Relaxed structures from a DFT study of the Mo2N (fcc metal with ordered N in half of its octahedral holes)(001) / hcp Ru(0001) junction

They can include metastable forms and reference structures, such as a clean host or a free molecule. Learned potentials proposed many of the starting structures, and made any amorphous part.

The stack (Mo60N30Ru85), relaxed in r2SCAN under constraints:
175
Lattice="9.6321 0 0 3.9653 11.2294 0 0 0 33" pbc="T T F"
Mo 4.816 0 6.543
N 6.752 0.936 6.5
Mo 8.688 1.872 6.543
N 0.991 2.807 6.5
Mo 2.927 3.743 6.543
N 4.863 4.679 6.5
Mo 6.799 5.615 6.543
N 8.735 6.55 6.5
Mo 10.67 7.486 6.543
N 2.974 8.422 6.5
Mo 4.91 9.358 6.543
N 6.846 10.294 6.5
Mo 1.936 0.936 6.73
Mo 5.807 2.807 6.73
Mo 9.679 4.679 6.73
Mo 3.918 6.55 6.73
Mo 7.79 8.422 6.73
Mo 11.662 10.294 6.73
Mo 0 0 8.419
Mo 3.872 1.872 8.419
Mo 7.743 3.743 8.419
Mo 1.983 5.615 8.419
Mo 5.854 7.486 8.419
Mo 9.726 9.358 8.419
N 4.816 0 8.649
Mo 6.752 0.936 8.605
N 8.688 1.872 8.649
Mo 0.991 2.807 8.605
N 2.927 3.743 8.649
Mo 4.863 4.679 8.605
N 6.799 5.615 8.649
Mo 8.735 6.55 8.605
N 10.67 7.486 8.649
Mo 2.974 8.422 8.605
N 4.91 9.358 8.649
Mo 6.846 10.294 8.605
Mo 11.664 10.288 10.349
Mo 1.935 0.933 10.414
Mo 5.813 2.795 10.391
Mo 9.683 4.673 10.38
Mo 3.909 6.568 10.43
Mo 7.789 8.431 10.411
N 3.875 1.866 10.561
N 7.751 3.738 10.56
N 11.604 5.617 10.557
N 5.856 7.491 10.557
N 9.734 9.359 10.577
N 13.586 11.228 10.577
Mo 8.699 1.874 10.775
Mo 2.924 3.745 10.754
Mo 6.8 5.612 10.754
Mo 10.676 7.494 10.774
Mo 4.913 9.363 10.767
Mo 8.77 11.215 10.765
Mo 4.865 4.676 12.323
N 9.68 4.682 12.427
Mo 6.839 10.29 12.392
N 11.659 10.297 12.387
N 1.933 0.932 12.492
Mo 1.013 2.82 12.505
N 5.814 2.803 12.462
Mo 8.702 6.531 12.516
N 3.919 6.556 12.514
N 7.798 8.422 12.486
Mo 12.57 8.421 12.531
Mo 6.764 0.928 12.565
Mo 3.854 1.875 12.706
Mo 7.748 3.748 12.701
Mo 11.614 5.621 12.693
Mo 5.88 7.47 12.7
Mo 9.755 9.37 12.729
Mo 13.585 11.222 12.728
N 4.857 4.68 14.34
N 6.837 10.278 14.429
Mo 3.002 3.775 14.511
Mo 9.678 4.687 14.546
Mo 11.707 10.316 14.549
Mo 4.716 0.041 14.559
Mo 1.839 0.946 14.644
Mo 8.675 1.94 14.576
N 1.039 2.84 14.634
Mo 5.779 2.826 14.584
Mo 6.703 5.596 14.569
Mo 3.954 6.536 14.649
N 8.677 6.51 14.644
Mo 10.685 7.419 14.62
Mo 7.929 8.42 14.623
Mo 5.017 9.276 14.569
N 6.768 0.94 14.707
N 12.58 8.403 14.672
Ru 6.935 1.742 16.716
Ru 1.712 3.074 16.736
Ru 8.048 6.375 16.739
Ru 2.787 7.761 16.729
Ru 4.315 2.482 16.763
Ru 3.559 4.998 16.85
Ru 10.624 5.678 16.844
Ru 5.413 7.029 16.764
Ru 9.51 1.059 16.9
Ru 8.748 3.682 16.864
Ru 6.166 4.323 16.856
Ru 9.798 8.454 16.863
Ru 7.187 9.083 16.944
Ru 4.612 9.749 16.926
Ru 2.527 0.415 16.976
Ru 11.664 10.349 17.029
Ru 9.074 10.957 16.953
Ru 2.071 4.623 18.933
Ru 9.105 5.277 18.922
Ru 6.505 5.944 18.938
Ru 3.917 6.605 18.932
Ru 10.932 7.256 18.942
Ru 8.324 7.915 18.947
Ru 8.042 0.666 19.033
Ru 5.426 1.322 18.986
Ru 2.828 1.978 18.967
Ru 9.852 2.634 18.968
Ru 7.26 3.295 18.96
Ru 4.664 3.945 18.96
Ru 5.717 8.561 18.989
Ru 12.768 9.225 19.034
Ru 4.971 11.224 19.044
Ru 10.17 9.886 19.074
Ru 7.59 10.56 19.063
Ru 2.49 0.449 21.126
Ru 9.522 1.109 21.118
Ru 6.916 1.771 21.093
Ru 4.315 2.426 21.095
Ru 1.717 3.09 21.085
Ru 8.754 3.746 21.101
Ru 6.152 4.405 21.1
Ru 3.552 5.067 21.092
Ru 10.581 5.719 21.099
Ru 7.987 6.371 21.088
Ru 5.387 7.03 21.107
Ru 2.786 7.678 21.093
Ru 9.817 8.336 21.11
Ru 7.217 9.006 21.114
Ru 4.626 9.675 21.116
Ru 11.661 10.345 21.134
Ru 9.06 11.02 21.131
Ru 8.033 0.65 23.231
Ru 5.433 1.311 23.231
Ru 2.833 1.971 23.231
Ru 9.866 2.632 23.231
Ru 7.266 3.292 23.231
Ru 4.666 3.953 23.231
Ru 2.066 4.614 23.231
Ru 9.099 5.274 23.231
Ru 6.499 5.935 23.231
Ru 3.899 6.595 23.231
Ru 10.932 7.256 23.231
Ru 8.332 7.916 23.231
Ru 5.732 8.577 23.231
Ru 12.765 9.237 23.231
Ru 10.165 9.898 23.231
Ru 7.565 10.559 23.231
Ru 4.966 11.219 23.231
Ru 2.487 0.436 25.359
Ru 9.52 1.096 25.359
Ru 6.92 1.757 25.359
Ru 4.32 2.417 25.359
Ru 1.721 3.078 25.359
Ru 8.753 3.738 25.359
Ru 6.153 4.399 25.359
Ru 3.554 5.059 25.359
Ru 10.586 5.72 25.359
Ru 7.986 6.38 25.359
Ru 5.386 7.041 25.359
Ru 2.787 7.702 25.359
Ru 9.819 8.362 25.359
Ru 7.219 9.023 25.359
Ru 4.62 9.683 25.359
Ru 11.652 10.344 25.359
Ru 9.052 11.004 25.359

The stack (Mo60N30Ru85), relaxed in r2SCAN under constraints:
175
Lattice="9.6321 0 0 3.9653 11.2294 0 0 0 33" pbc="T T F"
Mo 4.816 0 6.543
N 6.752 0.936 6.5
Mo 8.688 1.872 6.543
N 0.991 2.807 6.5
Mo 2.927 3.743 6.543
N 4.863 4.679 6.5
Mo 6.799 5.615 6.543
N 8.735 6.55 6.5
Mo 10.67 7.486 6.543
N 2.974 8.422 6.5
Mo 4.91 9.358 6.543
N 6.846 10.294 6.5
Mo 1.936 0.936 6.73
Mo 5.807 2.807 6.73
Mo 9.679 4.679 6.73
Mo 3.918 6.55 6.73
Mo 7.79 8.422 6.73
Mo 11.662 10.294 6.73
Mo 0 0 8.419
Mo 3.872 1.872 8.419
Mo 7.743 3.743 8.419
Mo 1.983 5.615 8.419
Mo 5.854 7.486 8.419
Mo 9.726 9.358 8.419
N 4.816 0 8.649
Mo 6.752 0.936 8.605
N 8.688 1.872 8.649
Mo 0.991 2.807 8.605
N 2.927 3.743 8.649
Mo 4.863 4.679 8.605
N 6.799 5.615 8.649
Mo 8.735 6.55 8.605
N 10.67 7.486 8.649
Mo 2.974 8.422 8.605
N 4.91 9.358 8.649
Mo 6.846 10.294 8.605
Mo 1.935 0.932 10.413
Mo 5.815 2.794 10.396
Mo 9.683 4.675 10.382
Mo 3.911 6.565 10.424
Mo 7.789 8.428 10.414
Mo 11.66 10.295 10.355
N 3.873 1.866 10.559
N 7.752 3.74 10.56
N 11.605 5.619 10.558
N 5.854 7.491 10.56
N 9.733 9.356 10.581
N 13.584 11.226 10.575
Mo 8.695 1.872 10.774
Mo 2.923 3.746 10.755
Mo 6.8 5.614 10.755
Mo 10.672 7.493 10.778
Mo 4.921 9.367 10.767
Mo 8.779 11.219 10.764
Mo 4.856 4.676 12.326
N 9.682 4.686 12.43
Mo 6.844 10.289 12.386
N 11.667 10.295 12.396
N 1.94 0.938 12.49
Mo 6.758 0.925 12.543
Mo 1.001 2.818 12.504
N 5.817 2.806 12.465
Mo 8.694 6.529 12.52
N 3.922 6.559 12.508
N 7.803 8.426 12.492
Mo 12.566 8.417 12.558
Mo 3.86 1.881 12.699
Mo 7.745 3.751 12.698
Mo 11.61 5.627 12.695
Mo 5.882 7.475 12.708
Mo 9.768 9.37 12.738
Mo 3.978 11.227 12.724
N 4.853 4.672 14.343
N 6.855 10.289 14.417
Mo 2.987 3.776 14.512
Mo 9.662 4.69 14.55
Mo 4.735 0.054 14.565
Mo 1.885 0.972 14.639
Mo 8.672 1.943 14.577
N 1.037 2.845 14.635
Mo 5.778 2.822 14.584
Mo 6.691 5.592 14.571
Mo 3.949 6.53 14.645
N 8.672 6.515 14.649
Mo 10.674 7.421 14.62
Mo 7.938 8.432 14.635
Mo 5.04 9.29 14.573
Mo 11.794 10.319 14.551
N 6.784 0.931 14.679
N 12.587 8.394 14.703
Ru 6.898 1.682 16.705
Ru 4.275 2.429 16.744
Ru 1.679 3.018 16.747
Ru 8.018 6.321 16.739
Ru 2.752 7.703 16.738
Ru 5.377 6.976 16.78
Ru 9.467 0.989 16.886
Ru 8.707 3.624 16.857
Ru 6.13 4.27 16.86
Ru 3.524 4.95 16.852
Ru 10.591 5.628 16.855
Ru 9.761 8.387 16.884
Ru 4.565 9.675 16.94
Ru 9.025 10.873 16.942
Ru 2.48 0.346 16.969
Ru 7.149 9.011 16.962
Ru 11.612 10.285 17.032
Ru 2.035 4.561 18.936
Ru 9.066 5.214 18.926
Ru 6.468 5.882 18.948
Ru 3.879 6.544 18.944
Ru 8.001 0.604 19.026
Ru 5.387 1.257 18.975
Ru 2.792 1.912 18.959
Ru 9.814 2.569 18.961
Ru 7.223 3.235 18.957
Ru 4.625 3.881 18.957
Ru 10.895 7.194 18.958
Ru 8.285 7.85 18.966
Ru 5.675 8.5 19.006
Ru 12.722 9.169 19.044
Ru 4.927 11.162 19.042
Ru 10.123 9.825 19.087
Ru 7.547 10.5 19.067
Ru 2.447 0.389 21.129
Ru 9.48 1.048 21.12
Ru 6.875 1.71 21.092
Ru 4.275 2.361 21.095
Ru 1.677 3.025 21.086
Ru 8.715 3.681 21.103
Ru 6.112 4.341 21.102
Ru 3.513 5.003 21.095
Ru 10.541 5.654 21.104
Ru 7.948 6.306 21.095
Ru 5.347 6.966 21.114
Ru 2.747 7.616 21.101
Ru 9.777 8.273 21.119
Ru 7.176 8.946 21.121
Ru 4.584 9.616 21.123
Ru 11.618 10.287 21.14
Ru 9.017 10.963 21.136
Ru 7.991 0.587 23.236
Ru 5.391 1.248 23.236
Ru 2.792 1.908 23.236
Ru 9.824 2.569 23.236
Ru 7.224 3.229 23.236
Ru 4.625 3.89 23.236
Ru 2.025 4.551 23.236
Ru 9.057 5.211 23.236
Ru 6.457 5.872 23.236
Ru 3.858 6.532 23.236
Ru 10.89 7.193 23.236
Ru 8.29 7.853 23.236
Ru 5.691 8.514 23.236
Ru 12.723 9.174 23.236
Ru 10.123 9.835 23.236
Ru 7.524 10.495 23.236
Ru 4.924 11.156 23.236
Ru 2.446 0.372 25.365
Ru 9.478 1.033 25.365
Ru 6.878 1.694 25.365
Ru 4.279 2.354 25.365
Ru 1.679 3.015 25.365
Ru 8.711 3.675 25.365
Ru 6.112 4.336 25.365
Ru 3.512 4.996 25.365
Ru 10.544 5.657 25.365
Ru 7.945 6.317 25.365
Ru 5.345 6.978 25.365
Ru 2.745 7.639 25.365
Ru 9.778 8.299 25.365
Ru 7.178 8.96 25.365
Ru 4.578 9.62 25.365
Ru 11.611 10.281 25.365
Ru 9.011 10.941 25.365

The stack (Mo60N30Ru85), relaxed in r2SCAN under constraints:
175
Lattice="9.6321 0 0 3.9653 11.2294 0 0 0 33" pbc="T T F"
Mo 4.816 0 6.543
N 6.752 0.936 6.5
Mo 8.688 1.872 6.543
N 0.991 2.807 6.5
Mo 2.927 3.743 6.543
N 4.863 4.679 6.5
Mo 6.799 5.615 6.543
N 8.735 6.55 6.5
Mo 10.67 7.486 6.543
N 2.974 8.422 6.5
Mo 4.91 9.358 6.543
N 6.846 10.294 6.5
Mo 1.936 0.936 6.73
Mo 5.807 2.807 6.73
Mo 9.679 4.679 6.73
Mo 3.918 6.55 6.73
Mo 7.79 8.422 6.73
Mo 11.662 10.294 6.73
Mo 0 0 8.419
Mo 3.872 1.872 8.419
Mo 7.743 3.743 8.419
Mo 1.983 5.615 8.419
Mo 5.854 7.486 8.419
Mo 9.726 9.358 8.419
N 4.816 0 8.649
Mo 6.752 0.936 8.605
N 8.688 1.872 8.649
Mo 0.991 2.807 8.605
N 2.927 3.743 8.649
Mo 4.863 4.679 8.605
N 6.799 5.615 8.649
Mo 8.735 6.55 8.605
N 10.67 7.486 8.649
Mo 2.974 8.422 8.605
N 4.91 9.358 8.649
Mo 6.846 10.294 8.605
Mo 1.935 0.942 10.438
Mo 5.814 2.808 10.407
Mo 9.689 4.667 10.385
Mo 3.922 6.544 10.434
Mo 7.785 8.43 10.392
Mo 11.657 10.305 10.43
N 9.628 0.005 10.551
N 3.871 1.864 10.558
N 7.753 3.749 10.572
N 11.605 5.61 10.576
N 5.867 7.489 10.577
N 9.715 9.349 10.563
Mo 8.702 1.884 10.771
Mo 2.925 3.738 10.767
Mo 6.802 5.612 10.765
Mo 10.676 7.491 10.762
Mo 4.938 9.368 10.758
Mo 8.794 11.227 10.768
Mo 4.844 4.679 12.342
Mo 2.987 8.419 12.316
N 1.95 0.942 12.51
Mo 6.736 0.927 12.456
N 5.816 2.814 12.475
Mo 10.595 2.809 12.495
N 9.684 4.691 12.451
N 3.925 6.551 12.543
N 7.798 8.414 12.455
Mo 6.816 10.269 12.493
N 11.675 10.294 12.507
Mo 8.755 6.555 12.605
Mo 0.04 0.005 12.684
Mo 3.918 1.869 12.69
Mo 7.752 3.738 12.716
Mo 11.601 5.619 12.743
Mo 5.864 7.505 12.748
Mo 9.748 9.358 12.706
N 2.995 8.444 14.323
N 4.809 4.673 14.359
Mo 2.968 3.716 14.526
Mo 4.859 9.369 14.548
N 6.734 0.93 14.588
Mo 2.129 0.99 14.611
Mo 8.774 1.825 14.614
Mo 5.92 2.823 14.622
N 10.619 2.804 14.61
Mo 9.516 4.689 14.599
Mo 6.651 5.609 14.638
Mo 10.798 7.556 14.553
Mo 7.907 8.446 14.577
N 6.803 10.278 14.617
Mo 11.741 10.358 14.642
Mo 8.784 11.21 14.62
Mo 3.897 6.582 14.736
N 8.736 6.574 14.739
Ru 6.523 0.759 16.693
Ru 3.888 1.507 16.723
Ru 1.256 2.197 16.747
Ru 9.369 7.4 16.74
Ru 6.085 10.6 16.748
Ru 9.161 0.018 16.753
Ru 8.304 2.861 16.857
Ru 3.179 4.132 16.931
Ru 12.016 6.762 16.899
Ru 6.808 8.017 16.918
Ru 4.235 8.621 16.918
Ru 11.26 9.24 16.886
Ru 8.658 9.919 16.863
Ru 5.735 3.5 16.954
Ru 10.229 4.755 17.001
Ru 7.615 5.388 16.967
Ru 5.016 6.072 16.955
Ru 5.026 0.337 18.901
Ru 2.434 0.997 18.891
Ru 9.459 1.638 18.899
Ru 6.864 2.292 18.942
Ru 4.577 10.255 18.931
Ru 11.612 10.905 18.893
Ru 4.262 2.956 18.988
Ru 1.69 3.611 19.021
Ru 7.927 6.95 19.025
Ru 12.356 8.256 19.022
Ru 9.755 8.913 18.982
Ru 7.17 9.583 18.969
Ru 8.726 4.283 19.052
Ru 6.129 4.964 19.073
Ru 3.499 5.618 19.058
Ru 10.523 6.287 19.051
Ru 5.322 7.595 19.051
Ru 9.115 0.117 21.094
Ru 6.519 0.763 21.081
Ru 3.921 1.423 21.097
Ru 1.317 2.074 21.092
Ru 8.358 2.732 21.103
Ru 5.757 3.397 21.115
Ru 3.162 4.066 21.124
Ru 10.199 4.734 21.132
Ru 7.6 5.401 21.139
Ru 4.992 6.058 21.135
Ru 2.387 6.727 21.126
Ru 9.421 7.395 21.115
Ru 6.822 8.06 21.125
Ru 4.217 8.725 21.124
Ru 11.249 9.387 21.111
Ru 8.651 10.038 21.11
Ru 6.051 10.699 21.093
Ru 5.034 0.332 23.238
Ru 2.434 0.992 23.238
Ru 9.467 1.653 23.238
Ru 6.867 2.313 23.238
Ru 4.267 2.974 23.238
Ru 1.668 3.634 23.238
Ru 8.7 4.295 23.238
Ru 6.1 4.955 23.238
Ru 3.501 5.616 23.238
Ru 10.533 6.277 23.238
Ru 7.933 6.937 23.238
Ru 5.334 7.598 23.238
Ru 12.366 8.258 23.238
Ru 9.766 8.919 23.238
Ru 7.167 9.579 23.238
Ru 4.567 10.24 23.238
Ru 11.599 10.9 23.238
Ru 9.121 0.117 25.366
Ru 6.521 0.777 25.366
Ru 3.922 1.438 25.366
Ru 1.322 2.099 25.366
Ru 8.354 2.759 25.366
Ru 5.755 3.42 25.366
Ru 3.155 4.08 25.366
Ru 10.187 4.741 25.366
Ru 7.588 5.401 25.366
Ru 4.988 6.062 25.366
Ru 2.388 6.722 25.366
Ru 9.421 7.383 25.366
Ru 6.821 8.044 25.366
Ru 4.221 8.704 25.366
Ru 11.253 9.365 25.366
Ru 8.654 10.025 25.366
Ru 6.054 10.686 25.366

The stack (Mo60N30Ru85), relaxed in r2SCAN under constraints:
175
Lattice="9.6321 0 0 3.9653 11.2294 0 0 0 33" pbc="T T F"
Mo 4.816 0 6.543
N 6.752 0.936 6.5
Mo 8.688 1.872 6.543
N 0.991 2.807 6.5
Mo 2.927 3.743 6.543
N 4.863 4.679 6.5
Mo 6.799 5.615 6.543
N 8.735 6.55 6.5
Mo 10.67 7.486 6.543
N 2.974 8.422 6.5
Mo 4.91 9.358 6.543
N 6.846 10.294 6.5
Mo 1.936 0.936 6.73
Mo 5.807 2.807 6.73
Mo 9.679 4.679 6.73
Mo 3.918 6.55 6.73
Mo 7.79 8.422 6.73
Mo 11.662 10.294 6.73
Mo 0 0 8.419
Mo 3.872 1.872 8.419
Mo 7.743 3.743 8.419
Mo 1.983 5.615 8.419
Mo 5.854 7.486 8.419
Mo 9.726 9.358 8.419
N 4.816 0 8.649
Mo 6.752 0.936 8.605
N 8.688 1.872 8.649
Mo 0.991 2.807 8.605
N 2.927 3.743 8.649
Mo 4.863 4.679 8.605
N 6.799 5.615 8.649
Mo 8.735 6.55 8.605
N 10.67 7.486 8.649
Mo 2.974 8.422 8.605
N 4.91 9.358 8.649
Mo 6.846 10.294 8.605
Mo 5.808 2.817 10.443
Mo 9.676 4.683 10.419
Mo 7.787 8.425 10.436
N 9.631 0.005 10.451
Mo 1.931 0.916 10.505
Mo 3.914 6.552 10.457
Mo 11.676 10.286 10.465
N 3.868 1.88 10.572
N 7.762 3.741 10.589
N 11.606 5.597 10.575
N 5.846 7.488 10.574
N 9.728 9.355 10.554
Mo 8.668 1.859 10.76
Mo 2.975 3.767 10.779
Mo 6.811 5.615 10.756
Mo 10.696 7.491 10.773
Mo 4.927 9.377 10.765
Mo 8.75 11.221 10.763
Mo 6.719 0.932 12.345
Mo 4.885 4.682 12.384
Mo 8.755 6.533 12.386
Mo 0.038 0.064 12.537
N 9.703 4.663 12.528
N 3.934 6.564 12.53
Mo 2.984 8.437 12.459
N 7.802 8.419 12.529
Mo 6.874 10.291 12.458
N 1.952 0.957 12.576
N 5.826 2.817 12.553
N 11.683 10.311 12.551
Mo 3.811 1.879 12.732
Mo 2.022 5.611 12.747
Mo 5.894 7.503 12.727
Mo 9.713 9.355 12.69
Mo 10.63 2.844 12.777
Mo 7.768 3.713 12.782
N 6.674 0.925 14.366
N 4.903 4.684 14.389
N 8.779 6.547 14.38
Mo 8.772 11.228 14.545
Mo 2.989 3.831 14.647
Mo 6.897 5.595 14.589
Mo 10.667 7.521 14.586
N 12.599 8.434 14.597
N 6.821 10.383 14.585
N 13.528 11.156 14.645
Mo 1.738 1.043 14.74
Mo 8.507 1.824 14.67
Mo 9.747 4.708 14.707
Mo 4.111 6.626 14.673
Mo 7.863 8.462 14.681
Mo 4.996 9.305 14.703
Mo 11.431 10.227 14.716
Mo 5.668 2.756 14.753
Ru 12.299 8.729 16.74
Ru 9.705 9.451 16.658
Ru 7.051 10.092 16.721
Ru 4.396 10.834 16.834
Ru 4.952 0.887 16.898
Ru 2.418 1.591 16.928
Ru 9.444 2.227 16.88
Ru 6.84 2.828 16.93
Ru 1.59 4.186 16.871
Ru 10.431 6.685 16.93
Ru 7.833 7.36 16.945
Ru 5.262 8.002 16.885
Ru 7.52 0.191 16.984
Ru 4.202 3.495 16.984
Ru 8.565 4.856 16.971
Ru 5.987 5.511 16.988
Ru 3.408 6.038 16.964
Ru 10.787 8.338 18.942
Ru 5.585 9.652 18.932
Ru 3.469 0.374 18.983
Ru 0.877 1.071 19.004
Ru 3.754 7.673 19.001
Ru 8.188 8.992 18.974
Ru 12.625 10.297 18.968
Ru 9.997 10.953 18.992
Ru 7.923 1.743 19.075
Ru 5.316 2.379 19.065
Ru 2.691 3.061 19.096
Ru 9.722 3.711 19.075
Ru 7.107 4.364 19.092
Ru 4.51 5.029 19.086
Ru 11.539 5.682 19.086
Ru 8.964 6.352 19.069
Ru 6.353 7.014 19.058
Ru 7.546 0.171 21.147
Ru 5.235 8.13 21.15
Ru 12.269 8.778 21.129
Ru 9.673 9.429 21.124
Ru 7.068 10.09 21.126
Ru 4.478 10.748 21.135
Ru 4.943 0.837 21.153
Ru 2.35 1.492 21.154
Ru 9.389 2.16 21.165
Ru 6.783 2.819 21.171
Ru 4.185 3.478 21.17
Ru 1.577 4.146 21.167
Ru 8.61 4.814 21.166
Ru 6.007 5.48 21.171
Ru 3.408 6.153 21.162
Ru 10.443 6.815 21.168
Ru 7.842 7.474 21.16
Ru 3.454 0.399 23.279
Ru 0.854 1.06 23.279
Ru 7.887 1.721 23.279
Ru 5.287 2.381 23.279
Ru 2.687 3.042 23.279
Ru 9.72 3.702 23.279
Ru 7.12 4.363 23.279
Ru 4.52 5.023 23.279
Ru 11.553 5.684 23.279
Ru 8.953 6.344 23.279
Ru 6.353 7.005 23.279
Ru 3.754 7.666 23.279
Ru 10.786 8.326 23.279
Ru 8.186 8.987 23.279
Ru 5.587 9.647 23.279
Ru 12.619 10.308 23.279
Ru 10.019 10.968 23.279
Ru 7.541 0.185 25.408
Ru 4.941 0.845 25.408
Ru 2.342 1.506 25.408
Ru 9.374 2.166 25.408
Ru 6.774 2.827 25.408
Ru 4.175 3.488 25.408
Ru 1.575 4.148 25.408
Ru 8.607 4.809 25.408
Ru 6.008 5.469 25.408
Ru 3.408 6.13 25.408
Ru 10.44 6.79 25.408
Ru 7.84 7.451 25.408
Ru 5.241 8.111 25.408
Ru 12.273 8.772 25.408
Ru 9.673 9.433 25.408
Ru 7.074 10.093 25.408
Ru 4.474 10.754 25.408

The stack (Mo60N30Ru85), relaxed in r2SCAN under constraints:
175
Lattice="9.6321 0 0 3.9653 11.2294 0 0 0 33" pbc="T T F"
Mo 4.816 0 6.543
N 6.752 0.936 6.5
Mo 8.688 1.872 6.543
N 0.991 2.807 6.5
Mo 2.927 3.743 6.543
N 4.863 4.679 6.5
Mo 6.799 5.615 6.543
N 8.735 6.55 6.5
Mo 10.67 7.486 6.543
N 2.974 8.422 6.5
Mo 4.91 9.358 6.543
N 6.846 10.294 6.5
Mo 1.936 0.936 6.73
Mo 5.807 2.807 6.73
Mo 9.679 4.679 6.73
Mo 3.918 6.55 6.73
Mo 7.79 8.422 6.73
Mo 11.662 10.294 6.73
Mo 0 0 8.419
Mo 3.872 1.872 8.419
Mo 7.743 3.743 8.419
Mo 1.983 5.615 8.419
Mo 5.854 7.486 8.419
Mo 9.726 9.358 8.419
N 4.816 0 8.649
Mo 6.752 0.936 8.605
N 8.688 1.872 8.649
Mo 0.991 2.807 8.605
N 2.927 3.743 8.649
Mo 4.863 4.679 8.605
N 6.799 5.615 8.649
Mo 8.735 6.55 8.605
N 10.67 7.486 8.649
Mo 2.974 8.422 8.605
N 4.91 9.358 8.649
Mo 6.846 10.294 8.605
Mo 7.773 8.435 10.331
Mo 1.946 0.922 10.425
Mo 5.805 2.815 10.389
Mo 9.679 4.69 10.397
Mo 3.927 6.546 10.404
Mo 11.658 10.291 10.459
N 3.968 11.224 10.544
N 3.888 1.876 10.561
N 7.742 3.752 10.562
N 1.985 5.618 10.572
N 5.863 7.469 10.566
N 9.71 9.34 10.596
Mo 8.664 1.87 10.762
Mo 2.935 3.748 10.766
Mo 6.775 5.603 10.784
Mo 10.743 7.502 10.757
Mo 4.938 9.354 10.763
Mo 8.764 11.208 10.778
Mo 10.607 2.815 12.33
N 7.763 8.436 12.348
N 5.813 2.801 12.445
Mo 3.026 8.412 12.363
Mo 6.847 10.299 12.434
N 1.924 0.953 12.505
Mo 6.767 0.95 12.481
Mo 4.828 4.65 12.541
N 9.664 4.724 12.487
N 3.937 6.548 12.494
N 11.661 10.27 12.541
Mo 9.605 0.029 12.677
Mo 3.859 1.877 12.7
Mo 7.739 3.746 12.723
Mo 8.738 6.539 12.716
Mo 5.921 7.47 12.722
Mo 9.758 9.281 12.729
Mo 2.021 5.603 12.752
N 9.361 7.847 14.111
N 10.61 2.795 14.33
N 3.133 8.464 14.405
Mo 2.823 3.696 14.548
Mo 1.902 0.941 14.649
N 6.812 0.962 14.616
Mo 8.745 1.872 14.571
Mo 5.742 2.771 14.573
Mo 9.697 4.595 14.647
N 6.884 10.342 14.576
Mo 4.807 0.06 14.659
N 4.828 4.637 14.674
Mo 6.866 5.411 14.671
Mo 4.26 6.584 14.652
Mo 7.594 8.457 14.684
Mo 4.802 9.533 14.662
Mo 11.573 10.311 14.664
Mo 11.11 7.414 14.781
Ru 7.046 10.7 16.7
Ru 0.451 0.199 16.765
Ru 7.481 0.831 16.763
Ru 4.185 4.072 16.758
Ru 8.549 5.398 16.82
Ru 9.669 9.98 16.843
Ru 4.903 1.513 16.872
Ru 2.311 2.22 16.887
Ru 9.336 2.84 16.907
Ru 6.752 3.473 16.913
Ru 11.174 4.726 16.851
Ru 5.222 8.598 16.888
Ru 12.274 9.309 16.876
Ru 5.976 6.095 16.97
Ru 3.342 6.729 16.998
Ru 10.353 7.365 17.041
Ru 7.824 7.986 16.97
Ru 1.956 0.564 18.926
Ru 8.991 1.216 18.949
Ru 11.138 10.474 18.941
Ru 8.527 11.133 18.944
Ru 6.398 1.881 18.978
Ru 3.807 2.548 18.977
Ru 1.207 3.219 19.014
Ru 8.241 3.876 19.025
Ru 5.643 4.522 19.022
Ru 3.044 5.176 19.038
Ru 6.69 9.175 18.994
Ru 4.111 9.834 18.963
Ru 10.066 5.832 19.068
Ru 7.457 6.503 19.088
Ru 4.845 7.177 19.081
Ru 11.882 7.842 19.075
Ru 9.279 8.524 19.065
Ru 0.482 0.128 21.122
Ru 7.516 0.781 21.118
Ru 4.915 1.436 21.131
Ru 2.317 2.088 21.124
Ru 9.348 2.75 21.133
Ru 6.747 3.412 21.134
Ru 4.147 4.071 21.127
Ru 11.184 4.734 21.138
Ru 8.577 5.396 21.143
Ru 7.802 8.061 21.145
Ru 5.205 8.727 21.135
Ru 12.245 9.392 21.129
Ru 9.645 10.054 21.135
Ru 7.045 10.706 21.114
Ru 5.972 6.06 21.152
Ru 3.372 6.72 21.155
Ru 10.402 7.391 21.153
Ru 1.968 0.568 23.26
Ru 9 1.228 23.26
Ru 6.401 1.889 23.26
Ru 3.801 2.549 23.26
Ru 1.201 3.21 23.26
Ru 8.234 3.87 23.26
Ru 5.634 4.531 23.26
Ru 3.034 5.191 23.26
Ru 10.067 5.852 23.26
Ru 7.467 6.513 23.26
Ru 4.867 7.173 23.26
Ru 11.899 7.834 23.26
Ru 9.3 8.494 23.26
Ru 6.7 9.155 23.26
Ru 4.1 9.815 23.26
Ru 11.133 10.476 23.26
Ru 8.533 11.136 23.26
Ru 0.481 0.122 25.388
Ru 7.513 0.782 25.388
Ru 4.913 1.443 25.388
Ru 2.314 2.103 25.388
Ru 9.346 2.764 25.388
Ru 6.746 3.425 25.388
Ru 4.147 4.085 25.388
Ru 11.179 4.746 25.388
Ru 8.579 5.406 25.388
Ru 5.98 6.067 25.388
Ru 3.38 6.727 25.388
Ru 10.412 7.388 25.388
Ru 7.813 8.048 25.388
Ru 5.213 8.709 25.388
Ru 12.245 9.37 25.388
Ru 9.646 10.03 25.388
Ru 7.046 10.691 25.388
